Relaxed crystal structures

KGdZnTe3 (Cmcm), relaxed in r2SCAN:
{"group": "Cmcm", "cell": {"a": 4.411, "b": 15.731, "c": 11.769}, "sites": [["K", "4c", 0, 0.2489, 0.25], ["Gd", "4a", 0, 0, 0], ["Zn", "4c", 0, 0.5351, 0.25], ["Te", "4c", 0, 0.9306, 0.25], ["Te", "8f", 0, 0.3699, 0.5653]]}

Gd2MgPtO6 (P21/c), relaxed in r2SCAN:
{"group": "P2_1/c", "cell": {"a": 5.364, "b": 5.691, "c": 9.364, "beta": 124.59}, "sites": [["Gd", "4e", 0.2689, 0.0691, 0.7494], ["Mg", "2a", 0, 0, 0], ["Pt", "2d", 0.5, 0, 0.5], ["O", "4e", 0.141, 0.0392, 0.2521], ["O", "4e", 0.249, 0.6956, 0.0553], ["O", "4e", 0.3684, 0.1997, 0.0565]]}
